Relaxed structures from a DFT study of HfCp(NMe2)3 adsorbed on TiN(111), with a full layer of O in the places of the next N

They can include metastable forms and reference structures, such as a clean host or a free molecule. Learned potentials proposed many of the starting structures, and made any amorphous part.

A slab (C11H23HfN60O38Ti76), relaxed in r2SCAN+rVV10 with the first 76 atoms held:
209
Lattice="13.0203 0 0 -6.5102 11.2759 0 0 0 33" pbc="T T F"
O 1.713 0.198 5
O 6.853 0.791 5
O 11.992 1.385 5
O 4.112 1.978 5
O 9.251 2.572 5
O 1.371 3.165 5
O 6.51 3.759 5
O -1.371 4.352 5
O 3.769 4.946 5
O 8.909 5.539 5
O 1.028 6.133 5
O 6.168 6.726 5
O -1.713 7.319 5
O 3.426 7.913 5
O -4.454 8.506 5
O 0.685 9.1 5
O 5.825 9.693 5
O -2.056 10.287 5
O 3.084 10.88 5
Ti 3.426 0.396 5.95
Ti 8.566 0.989 5.95
Ti 0.685 1.583 5.95
Ti 5.825 2.176 5.95
Ti 10.964 2.769 5.95
Ti 3.084 3.363 5.95
Ti 8.223 3.957 5.95
Ti 0.343 4.55 5.95
Ti 5.482 5.143 5.95
Ti -2.398 5.737 5.95
Ti 2.741 6.33 5.95
Ti 7.881 6.924 5.95
Ti 0 7.517 5.95
Ti 5.14 8.111 5.95
Ti -2.741 8.704 5.95
Ti 2.398 9.298 5.95
Ti -5.482 9.891 5.95
Ti -0.343 10.485 5.95
Ti 4.797 11.078 5.95
N 0 0 7.17
N 5.14 0.594 7.17
N 10.279 1.187 7.17
N 2.398 1.78 7.17
N 7.538 2.374 7.17
N -0.343 2.967 7.17
N 4.797 3.561 7.17
N 9.937 4.154 7.17
N 2.056 4.748 7.17
N 7.195 5.341 7.17
N -0.685 5.935 7.17
N 4.454 6.528 7.17
N -3.426 7.122 7.17
N 1.713 7.715 7.17
N 6.853 8.309 7.17
N -1.028 8.902 7.17
N 4.112 9.495 7.17
N -3.769 10.089 7.17
N 1.371 10.682 7.17
Ti 1.713 0.198 8.389
Ti 6.853 0.791 8.389
Ti 11.992 1.385 8.389
Ti 4.112 1.978 8.389
Ti 9.251 2.572 8.389
Ti 1.371 3.165 8.389
Ti 6.51 3.759 8.389
Ti -1.371 4.352 8.389
Ti 3.769 4.946 8.389
Ti 8.909 5.539 8.389
Ti 1.028 6.133 8.389
Ti 6.168 6.726 8.389
Ti -1.713 7.319 8.389
Ti 3.426 7.913 8.389
Ti -4.454 8.506 8.389
Ti 0.685 9.1 8.389
Ti 5.825 9.693 8.389
Ti -2.056 10.287 8.389
Ti 3.084 10.88 8.389
N 3.417 0.399 9.61
N 8.549 0.986 9.599
N 0.685 1.582 9.609
N 5.824 2.177 9.607
N 10.973 2.769 9.612
N 3.079 3.355 9.612
N 8.229 3.954 9.611
N 0.344 4.539 9.609
N 5.479 5.139 9.611
N -2.398 5.734 9.608
N 2.748 6.347 9.597
N 7.879 6.928 9.611
N -0.002 7.51 9.611
N 5.141 8.111 9.606
N -2.73 8.69 9.596
N 2.406 9.3 9.611
N -5.487 9.898 9.612
N -0.347 10.491 9.612
N 4.805 11.084 9.61
Ti 5.11 0.605 10.819
Ti 10.239 1.185 10.784
Ti 7.529 2.372 10.817
Ti 4.782 3.548 10.829
Ti 9.95 4.148 10.83
Ti 2.072 4.786 10.784
Ti 7.196 5.339 10.796
Ti -0.676 5.905 10.817
Ti 4.46 6.535 10.816
Ti -3.419 7.114 10.818
Ti 1.709 7.722 10.813
Ti 6.847 8.322 10.829
Ti -1.021 8.903 10.813
Ti 4.136 9.514 10.82
Ti -3.745 10.052 10.781
Ti 1.367 10.674 10.818
Ti 0.015 0.039 10.873
Ti 2.357 1.773 10.872
Ti -0.316 2.933 10.877
N 1.745 0.154 12.012
N 11.942 1.379 12.018
N 1.39 3.21 12.02
N 3.764 4.953 12.05
N 6.844 0.791 12.06
N 4.117 1.976 12.053
N 9.248 2.561 12.056
N 6.509 3.759 12.059
N -1.371 4.354 12.055
N 8.908 5.535 12.059
N 1.038 6.132 12.05
N 6.169 6.726 12.06
N -1.712 7.314 12.055
N 3.431 7.919 12.059
N -4.441 8.506 12.052
N 0.687 9.102 12.06
N 5.823 9.686 12.053
N -2.059 10.275 12.053
N 3.075 10.888 12.054
Ti 3.396 0.391 13.207
Ti 10.99 2.74 13.217
Ti 3.049 3.356 13.206
Ti 0.365 4.522 13.22
Ti -5.469 9.918 13.206
Ti 4.815 11.107 13.206
Ti 8.609 0.997 13.332
Ti 5.8 2.169 13.333
Ti 8.235 3.958 13.299
Ti 5.485 5.135 13.292
Ti -2.376 5.713 13.323
Ti 2.731 6.295 13.316
Ti 7.877 6.922 13.293
Ti -0.005 7.516 13.274
Ti 5.152 8.135 13.339
Ti -2.764 8.729 13.339
Ti 2.408 9.29 13.304
Ti -0.339 10.492 13.298
O 5.137 0.593 14.232
O 7.532 2.367 14.227
O 4.797 3.561 14.225
O 9.936 4.156 14.228
O 2.059 4.743 14.248
O 7.194 5.339 14.231
O -0.685 5.937 14.224
O 4.451 6.529 14.233
O -3.418 7.12 14.227
O 1.716 7.712 14.228
O 6.855 8.304 14.226
O -1.034 8.9 14.229
O 4.109 9.492 14.229
O -3.772 10.092 14.246
O 1.372 10.685 14.229
O 10.287 1.185 14.25
O 2.431 1.781 14.378
O -0.361 2.998 14.397
O 6.504 11.25 14.351
Ti 0.689 1.58 14.836
H 0.622 6.358 16.14
H 3.911 1.924 16.338
H 3.644 4.571 16.346
H -1.146 4.664 16.376
H -5.578 10.492 16.637
H 11.909 0.102 16.691
H 11.586 1.836 16.694
H 2.423 0.152 16.806
N 0.634 1.314 16.856
H 2.142 6.169 17.014
C 1.392 0.067 17.147
C 12.21 1.056 17.132
C 1.061 6.084 17.1
C 3.767 2.536 17.216
C 3.649 3.941 17.223
C -0.783 4.584 17.405
N 0.669 4.74 17.475
H -1.098 3.607 17.797
H 0.708 6.808 17.847
H -1.291 5.343 18.015
Hf 1.459 3.029 18.114
H 12.028 1.025 18.211
H -5.122 11.13 18.222
C 3.708 2.084 18.561
C 3.502 4.361 18.567
H 3.789 1.057 18.886
H 3.37 5.378 18.904
C 3.552 3.214 19.398
N 0.511 2.63 19.873
H -0.714 4.336 20.01
H 1.703 0.919 20.212
H 3.47 3.203 20.474
C -0.451 3.449 20.584
C 0.927 1.514 20.701
H -1.375 2.891 20.796
H 0.086 0.84 20.918
H -0.046 3.783 21.551
H 1.331 1.854 21.667

A slab (C11H23HfN60O38Ti76), relaxed in r2SCAN+rVV10 with the first 76 atoms held:
209
Lattice="13.0203 0 0 -6.5102 11.2759 0 0 0 33" pbc="T T F"
O 1.713 0.198 5
O 6.853 0.791 5
O 11.992 1.385 5
O 4.112 1.978 5
O 9.251 2.572 5
O 1.371 3.165 5
O 6.51 3.759 5
O -1.371 4.352 5
O 3.769 4.946 5
O 8.909 5.539 5
O 1.028 6.133 5
O 6.168 6.726 5
O -1.713 7.319 5
O 3.426 7.913 5
O -4.454 8.506 5
O 0.685 9.1 5
O 5.825 9.693 5
O -2.056 10.287 5
O 3.084 10.88 5
Ti 3.426 0.396 5.95
Ti 8.566 0.989 5.95
Ti 0.685 1.583 5.95
Ti 5.825 2.176 5.95
Ti 10.964 2.769 5.95
Ti 3.084 3.363 5.95
Ti 8.223 3.957 5.95
Ti 0.343 4.55 5.95
Ti 5.482 5.143 5.95
Ti -2.398 5.737 5.95
Ti 2.741 6.33 5.95
Ti 7.881 6.924 5.95
Ti 0 7.517 5.95
Ti 5.14 8.111 5.95
Ti -2.741 8.704 5.95
Ti 2.398 9.298 5.95
Ti -5.482 9.891 5.95
Ti -0.343 10.485 5.95
Ti 4.797 11.078 5.95
N 0 0 7.17
N 5.14 0.594 7.17
N 10.279 1.187 7.17
N 2.398 1.78 7.17
N 7.538 2.374 7.17
N -0.343 2.967 7.17
N 4.797 3.561 7.17
N 9.937 4.154 7.17
N 2.056 4.748 7.17
N 7.195 5.341 7.17
N -0.685 5.935 7.17
N 4.454 6.528 7.17
N -3.426 7.122 7.17
N 1.713 7.715 7.17
N 6.853 8.309 7.17
N -1.028 8.902 7.17
N 4.112 9.495 7.17
N -3.769 10.089 7.17
N 1.371 10.682 7.17
Ti 1.713 0.198 8.389
Ti 6.853 0.791 8.389
Ti 11.992 1.385 8.389
Ti 4.112 1.978 8.389
Ti 9.251 2.572 8.389
Ti 1.371 3.165 8.389
Ti 6.51 3.759 8.389
Ti -1.371 4.352 8.389
Ti 3.769 4.946 8.389
Ti 8.909 5.539 8.389
Ti 1.028 6.133 8.389
Ti 6.168 6.726 8.389
Ti -1.713 7.319 8.389
Ti 3.426 7.913 8.389
Ti -4.454 8.506 8.389
Ti 0.685 9.1 8.389
Ti 5.825 9.693 8.389
Ti -2.056 10.287 8.389
Ti 3.084 10.88 8.389
N 3.436 0.395 9.611
N 8.562 0.982 9.613
N 0.69 1.581 9.611
N 5.826 2.166 9.61
N 10.961 2.765 9.61
N 3.084 3.36 9.608
N 8.23 3.973 9.598
N 0.341 4.555 9.611
N 5.481 5.136 9.611
N -2.397 5.737 9.607
N 2.753 6.315 9.598
N 7.889 6.925 9.611
N -0.004 7.524 9.612
N 5.135 8.116 9.612
N -2.732 8.711 9.61
N 2.39 9.301 9.61
N -5.498 9.887 9.597
N -0.343 10.484 9.608
N 4.795 11.078 9.606
Ti 10.268 1.175 10.83
Ti 2.413 1.774 10.829
Ti 7.554 2.411 10.783
Ti -0.342 2.969 10.794
Ti 4.804 3.533 10.818
Ti 9.941 4.162 10.817
Ti 2.062 4.738 10.819
Ti 7.192 5.348 10.817
Ti -0.689 5.95 10.829
Ti 4.463 6.528 10.816
Ti -3.401 7.141 10.818
Ti 1.738 7.679 10.78
Ti 6.852 8.3 10.813
Ti 4.084 9.505 10.82
Ti -3.81 10.088 10.785
Ti 6.502 11.273 10.815
Ti 5.167 0.559 10.877
Ti -1.012 8.941 10.875
Ti 1.329 10.676 10.87
N 6.873 0.837 12.017
N 0.717 9.055 12.012
N -2.103 10.281 12.02
N 1.712 0.186 12.05
N 11.988 1.385 12.057
N 4.11 1.98 12.055
N 9.245 2.581 12.053
N 1.37 3.165 12.057
N 6.52 3.758 12.056
N -1.368 4.351 12.06
N 3.773 4.939 12.06
N 8.913 5.543 12.059
N 1.04 6.133 12.053
N 6.168 6.725 12.063
N -1.714 7.313 12.053
N 3.424 7.899 12.053
N -4.461 8.512 12.05
N 5.817 9.692 12.059
N 3.091 10.878 12.053
Ti 3.45 0.363 13.219
Ti 8.53 0.98 13.204
Ti 5.844 2.146 13.218
Ti 0.015 7.543 13.208
Ti -2.723 8.733 13.206
Ti 2.369 9.292 13.205
Ti 0.691 1.585 13.271
Ti 10.966 2.76 13.3
Ti 3.105 3.339 13.326
Ti 8.214 3.916 13.334
Ti 0.337 4.547 13.299
Ti 5.477 5.135 13.298
Ti -2.388 5.763 13.328
Ti 2.718 6.356 13.335
Ti 7.889 6.915 13.295
Ti 5.149 8.114 13.296
Ti -5.443 9.899 13.318
Ti 4.769 11.069 13.345
O 10.283 1.186 14.226
O 2.395 1.78 14.223
O 7.537 2.365 14.248
O -0.343 2.965 14.231
O 4.796 3.56 14.232
O 9.936 4.159 14.227
O 2.062 4.745 14.228
O 7.2 5.337 14.229
O -0.685 5.934 14.23
O 4.449 6.526 14.23
O -3.427 7.121 14.227
O 1.71 7.719 14.246
O 6.861 8.313 14.235
O 4.113 9.492 14.228
O -3.765 10.083 14.249
O 6.503 11.269 14.226
O 1.395 10.681 14.348
O 5.117 0.619 14.397
O -1.038 8.869 14.379
Ti -0.341 10.478 14.836
H 1.615 0.577 16.135
H -1.537 7.463 16.348
H 3.724 1.811 16.377
H -4.009 8.444 16.356
H 1.88 9.591 16.628
H 8.101 0.521 16.677
H 6.523 1.31 16.706
H 0.571 8.413 16.79
N -0.055 10.453 16.855
H -5.129 10.334 16.999
C 1.757 0.074 17.093
C 7.106 0.492 17.132
C 0.936 9.378 17.138
C -2.084 7.772 17.226
C -3.403 8.272 17.233
C 3.702 1.439 17.406
N 3.156 0.083 17.472
H 1.154 0.607 17.841
H 4.726 1.475 17.8
H 3.107 2.132 18.016
Hf -1.926 10.132 18.116
H 7.2 0.651 18.21
H 1.142 9.316 18.212
C -1.632 7.711 18.57
C -3.765 8.532 18.577
H -0.665 7.354 18.896
H -4.707 8.939 18.913
C -2.674 8.173 19.408
N -1.284 10.945 19.871
H 3.897 1.293 20.017
H 0.064 9.351 20.197
H -2.639 8.253 20.483
C 4.687 0.807 20.588
C -0.308 10.253 20.691
H 5.466 1.554 20.8
H 0.562 10.891 20.903
H 4.262 0.499 21.554
H -0.734 9.948 21.659

A slab (C11H23HfN60O38Ti76), relaxed in r2SCAN+rVV10 with the first 76 atoms held:
209
Lattice="13.0203 0 0 -6.5102 11.2759 0 0 0 33" pbc="T T F"
O 1.713 0.198 5
O 6.853 0.791 5
O 11.992 1.385 5
O 4.112 1.978 5
O 9.251 2.572 5
O 1.371 3.165 5
O 6.51 3.759 5
O -1.371 4.352 5
O 3.769 4.946 5
O 8.909 5.539 5
O 1.028 6.133 5
O 6.168 6.726 5
O -1.713 7.319 5
O 3.426 7.913 5
O -4.454 8.506 5
O 0.685 9.1 5
O 5.825 9.693 5
O -2.056 10.287 5
O 3.084 10.88 5
Ti 3.426 0.396 5.95
Ti 8.566 0.989 5.95
Ti 0.685 1.583 5.95
Ti 5.825 2.176 5.95
Ti 10.964 2.769 5.95
Ti 3.084 3.363 5.95
Ti 8.223 3.957 5.95
Ti 0.343 4.55 5.95
Ti 5.482 5.143 5.95
Ti -2.398 5.737 5.95
Ti 2.741 6.33 5.95
Ti 7.881 6.924 5.95
Ti 0 7.517 5.95
Ti 5.14 8.111 5.95
Ti -2.741 8.704 5.95
Ti 2.398 9.298 5.95
Ti -5.482 9.891 5.95
Ti -0.343 10.485 5.95
Ti 4.797 11.078 5.95
N 0 0 7.17
N 5.14 0.594 7.17
N 10.279 1.187 7.17
N 2.398 1.78 7.17
N 7.538 2.374 7.17
N -0.343 2.967 7.17
N 4.797 3.561 7.17
N 9.937 4.154 7.17
N 2.056 4.748 7.17
N 7.195 5.341 7.17
N -0.685 5.935 7.17
N 4.454 6.528 7.17
N -3.426 7.122 7.17
N 1.713 7.715 7.17
N 6.853 8.309 7.17
N -1.028 8.902 7.17
N 4.112 9.495 7.17
N -3.769 10.089 7.17
N 1.371 10.682 7.17
Ti 1.713 0.198 8.389
Ti 6.853 0.791 8.389
Ti 11.992 1.385 8.389
Ti 4.112 1.978 8.389
Ti 9.251 2.572 8.389
Ti 1.371 3.165 8.389
Ti 6.51 3.759 8.389
Ti -1.371 4.352 8.389
Ti 3.769 4.946 8.389
Ti 8.909 5.539 8.389
Ti 1.028 6.133 8.389
Ti 6.168 6.726 8.389
Ti -1.713 7.319 8.389
Ti 3.426 7.913 8.389
Ti -4.454 8.506 8.389
Ti 0.685 9.1 8.389
Ti 5.825 9.693 8.389
Ti -2.056 10.287 8.389
Ti 3.084 10.88 8.389
N 3.438 0.382 9.597
N 8.574 0.991 9.611
N 0.682 1.589 9.612
N 5.82 2.182 9.613
N 10.973 2.776 9.61
N 3.075 3.366 9.611
N 8.206 3.954 9.598
N 0.343 4.55 9.608
N 5.481 5.144 9.607
N -2.39 5.736 9.611
N 2.737 6.321 9.612
N 7.886 6.921 9.611
N 0.001 7.506 9.608
N 5.137 8.106 9.611
N -2.741 8.701 9.607
N 2.405 9.314 9.597
N -5.484 9.895 9.611
N -0.344 10.478 9.61
N 4.799 11.079 9.606
Ti -0.004 0.015 10.828
Ti 5.148 0.592 10.815
Ti 10.303 1.205 10.821
Ti 2.425 1.744 10.782
Ti 7.537 2.367 10.817
Ti 4.767 3.571 10.824
Ti 9.896 4.152 10.783
Ti 7.186 5.338 10.818
Ti 4.441 6.515 10.832
Ti -3.413 7.116 10.83
Ti 1.731 7.751 10.779
Ti 6.855 8.307 10.797
Ti -1.019 8.874 10.816
Ti 4.117 9.503 10.815
Ti -3.763 10.082 10.818
Ti 1.366 10.691 10.811
Ti -0.327 3.006 10.871
Ti 2.015 4.738 10.873
Ti -0.661 5.901 10.877
N 1.406 3.121 12.012
N -1.422 4.347 12.015
N 1.048 6.178 12.015
N 3.423 7.92 12.049
N 0.695 9.1 12.048
N 1.727 0.197 12.052
N 6.855 0.792 12.062
N 11.992 1.377 12.052
N 4.108 1.968 12.056
N 9.243 2.579 12.054
N 6.502 3.759 12.062
N 3.774 4.942 12.056
N 8.906 5.528 12.055
N 6.165 6.726 12.061
N -1.713 7.32 12.052
N -4.456 8.503 12.058
N 5.827 9.693 12.06
N -2.051 10.282 12.057
N 3.089 10.886 12.059
Ti 0.701 1.61 13.203
Ti 10.982 2.8 13.202
Ti 3.05 3.364 13.22
Ti -2.375 5.708 13.216
Ti 2.704 6.32 13.203
Ti 0.017 7.489 13.215
Ti 3.404 0.421 13.336
Ti 8.577 0.982 13.304
Ti 5.829 2.184 13.299
Ti 8.265 3.963 13.329
Ti 5.456 5.136 13.34
Ti 7.892 6.925 13.293
Ti 5.141 8.101 13.301
Ti -2.715 8.679 13.306
Ti 2.394 9.263 13.311
Ti -5.48 9.889 13.297
Ti -0.347 10.479 13.293
Ti 4.813 11.105 13.339
O 5.136 0.589 14.231
O 10.28 1.185 14.228
O 2.393 1.783 14.248
O 7.541 2.375 14.231
O 4.797 3.557 14.231
O 7.191 5.335 14.231
O 4.452 6.53 14.229
O -3.429 7.122 14.226
O 1.711 7.71 14.231
O 6.852 8.307 14.232
O -1.017 8.904 14.226
O 4.111 9.501 14.226
O -3.759 10.085 14.23
O 1.373 10.674 14.232
O -6.507 11.272 14.225
O -0.335 2.951 14.334
O 9.947 4.154 14.256
O 2.075 4.759 14.394
O -0.708 5.962 14.395
Ti 0.332 4.551 14.863
H 2.521 6.548 16.3
H -2.747 8.498 16.318
H 0.843 8.627 16.332
H -3.252 6.131 16.542
H 1.494 2.623 16.622
H -1.883 3.771 16.565
H -0.8 2.39 16.704
N 0.171 4.281 16.889
C -1.01 3.388 17.096
H 2.285 4.125 17.128
H -1.307 9.171 17.079
C 2.078 6.989 17.18
C 1.216 8.107 17.202
C -2.157 8.512 17.238
C 1.393 3.514 17.255
C -2.866 6.253 17.56
N -1.729 7.173 17.592
H -2.592 5.262 17.942
H -2.793 8.934 18.029
Hf -0.098 6.166 18.14
H -1.24 3.313 18.165
H -3.682 6.617 18.199
H 1.331 3.171 18.293
C 2.315 6.593 18.523
C 0.905 8.393 18.553
H 2.952 5.78 18.84
H 0.25 9.177 18.9
C 1.595 7.464 19.373
N -0.594 5.312 19.923
H 1.336 4.488 20.157
H -2.523 6.116 20.163
H 1.563 7.42 20.451
C 0.392 4.582 20.698
C -1.801 5.505 20.702
H 0.044 3.565 20.93
H -2.278 4.545 20.947
H 0.605 5.081 21.655
H -1.579 6.009 21.654

A slab (C11H23HfN60O38Ti76), relaxed in rev-vdW-DF2 with the first 76 atoms held:
209
Lattice="13.0385 0 0 -6.5193 11.2917 0 0 0 33.0462" pbc="T T F"
O 1.715 0.198 5.007
O 6.863 0.792 5.007
O 12.009 1.387 5.007
O 4.118 1.981 5.007
O 9.264 2.576 5.007
O 1.373 3.169 5.007
O 6.519 3.764 5.007
O -1.373 4.358 5.007
O 3.774 4.953 5.007
O 8.921 5.547 5.007
O 1.029 6.142 5.007
O 6.177 6.735 5.007
O -1.715 7.329 5.007
O 3.431 7.924 5.007
O -4.46 8.518 5.007
O 0.686 9.113 5.007
O 5.833 9.707 5.007
O -2.059 10.301 5.007
O 3.088 10.895 5.007
Ti 3.431 0.397 5.958
Ti 8.578 0.99 5.958
Ti 0.686 1.585 5.958
Ti 5.833 2.179 5.958
Ti 10.979 2.773 5.958
Ti 3.088 3.368 5.958
Ti 8.234 3.962 5.958
Ti 0.344 4.556 5.958
Ti 5.49 5.15 5.958
Ti -2.401 5.745 5.958
Ti 2.745 6.339 5.958
Ti 7.892 6.934 5.958
Ti 0 7.527 5.958
Ti 5.147 8.122 5.958
Ti -2.745 8.716 5.958
Ti 2.401 9.311 5.958
Ti -5.49 9.905 5.958
Ti -0.344 10.5 5.958
Ti 4.804 11.094 5.958
N 0 0 7.18
N 5.147 0.595 7.18
N 10.293 1.189 7.18
N 2.401 1.782 7.18
N 7.549 2.377 7.18
N -0.344 2.971 7.18
N 4.804 3.566 7.18
N 9.951 4.16 7.18
N 2.059 4.755 7.18
N 7.205 5.348 7.18
N -0.686 5.943 7.18
N 4.46 6.537 7.18
N -3.431 7.132 7.18
N 1.715 7.726 7.18
N 6.863 8.321 7.18
N -1.029 8.915 7.18
N 4.118 9.508 7.18
N -3.774 10.103 7.18
N 1.373 10.697 7.18
Ti 1.715 0.198 8.401
Ti 6.863 0.792 8.401
Ti 12.009 1.387 8.401
Ti 4.118 1.981 8.401
Ti 9.264 2.576 8.401
Ti 1.373 3.169 8.401
Ti 6.519 3.764 8.401
Ti -1.373 4.358 8.401
Ti 3.774 4.953 8.401
Ti 8.921 5.547 8.401
Ti 1.029 6.142 8.401
Ti 6.177 6.735 8.401
Ti -1.715 7.329 8.401
Ti 3.431 7.924 8.401
Ti -4.46 8.518 8.401
Ti 0.686 9.113 8.401
Ti 5.833 9.707 8.401
Ti -2.059 10.301 8.401
Ti 3.088 10.895 8.401
N 3.44 0.396 9.624
N 8.574 0.984 9.625
N 0.691 1.584 9.624
N 5.834 2.169 9.623
N 10.977 2.77 9.623
N 3.089 3.365 9.621
N 8.241 3.978 9.611
N 0.342 4.561 9.623
N 5.488 5.144 9.624
N -2.401 5.745 9.62
N 2.756 6.324 9.611
N 7.899 6.934 9.624
N -0.004 7.535 9.625
N 5.143 8.127 9.624
N -2.736 8.723 9.622
N 2.393 9.315 9.622
N -5.506 9.902 9.61
N -0.344 10.499 9.622
N 4.802 11.094 9.619
Ti 10.283 1.178 10.844
Ti 2.415 1.776 10.843
Ti 7.563 2.413 10.8
Ti -0.343 2.973 10.814
Ti 4.81 3.542 10.834
Ti 9.954 4.167 10.834
Ti 2.063 4.746 10.836
Ti 7.202 5.354 10.833
Ti -0.689 5.957 10.843
Ti 4.467 6.538 10.833
Ti -3.41 7.149 10.834
Ti 1.739 7.692 10.796
Ti 6.862 8.313 10.83
Ti 4.093 9.517 10.836
Ti -3.812 10.102 10.801
Ti 6.511 11.29 10.832
Ti 5.172 0.563 10.889
Ti -1.014 8.95 10.886
Ti 1.334 10.691 10.881
N 6.881 0.835 12.034
N 0.715 9.072 12.029
N -2.102 10.296 12.037
N 1.715 0.188 12.065
N 12.005 1.387 12.073
N 4.117 1.982 12.07
N 9.258 2.583 12.067
N 1.372 3.169 12.072
N 6.528 3.763 12.071
N -1.37 4.358 12.075
N 3.778 4.947 12.075
N 8.925 5.55 12.075
N 1.039 6.141 12.067
N 6.176 6.735 12.078
N -1.716 7.325 12.067
N 3.429 7.912 12.067
N -4.466 8.523 12.065
N 5.825 9.706 12.075
N 3.095 10.894 12.067
Ti 3.453 0.362 13.238
Ti 8.542 0.985 13.223
Ti 5.855 2.151 13.237
Ti 0.018 7.553 13.226
Ti -2.731 8.748 13.223
Ti 2.371 9.301 13.222
Ti 0.693 1.587 13.292
Ti 10.981 2.764 13.318
Ti 3.107 3.344 13.339
Ti 8.227 3.927 13.345
Ti 0.336 4.556 13.319
Ti 5.483 5.14 13.319
Ti -2.391 5.77 13.342
Ti 2.725 6.361 13.345
Ti 7.903 6.926 13.315
Ti 5.154 8.128 13.318
Ti -5.455 9.913 13.328
Ti 4.777 11.086 13.358
O 10.294 1.187 14.254
O 2.4 1.781 14.251
O 7.546 2.367 14.273
O -0.343 2.97 14.259
O 4.803 3.564 14.259
O 9.95 4.165 14.254
O 2.064 4.751 14.255
O 7.209 5.346 14.257
O -0.685 5.944 14.258
O 4.457 6.535 14.258
O -3.432 7.133 14.253
O 1.71 7.731 14.27
O 6.869 8.324 14.262
O 4.117 9.505 14.256
O -3.768 10.098 14.274
O 6.514 11.286 14.253
O 5.125 0.619 14.426
O -1.039 8.883 14.405
O 1.394 10.695 14.373
Ti -0.342 10.492 14.883
H 1.634 0.591 16.209
H -1.565 7.485 16.391
H -4.038 8.503 16.418
H 3.739 1.857 16.457
H 8.153 0.506 16.735
H 1.908 9.58 16.673
H 6.571 1.313 16.79
H 0.58 8.403 16.832
N -0.029 10.46 16.916
H -5.142 10.393 17.142
C 1.776 0.12 17.193
C 7.155 0.478 17.202
C 0.956 9.371 17.188
C -2.108 7.797 17.28
C -3.426 8.315 17.297
C 3.733 1.48 17.493
N 3.183 0.121 17.567
H 1.183 0.698 17.928
H 4.772 1.515 17.871
H 3.146 2.179 18.118
Hf -1.911 10.151 18.192
H 7.264 0.626 18.29
H 1.169 9.297 18.27
C -1.649 7.717 18.625
C -3.779 8.569 18.649
H -0.679 7.341 18.946
H -4.722 8.983 18.998
C -2.685 8.188 19.475
N -1.24 10.935 19.961
H 3.972 1.3 20.117
H 0.095 9.312 20.27
H -2.647 8.253 20.56
C 4.751 0.785 20.692
C -0.275 10.216 20.779
H 5.548 1.518 20.927
H 0.606 10.846 21.011
H 4.306 0.468 21.656
H -0.715 9.898 21.747
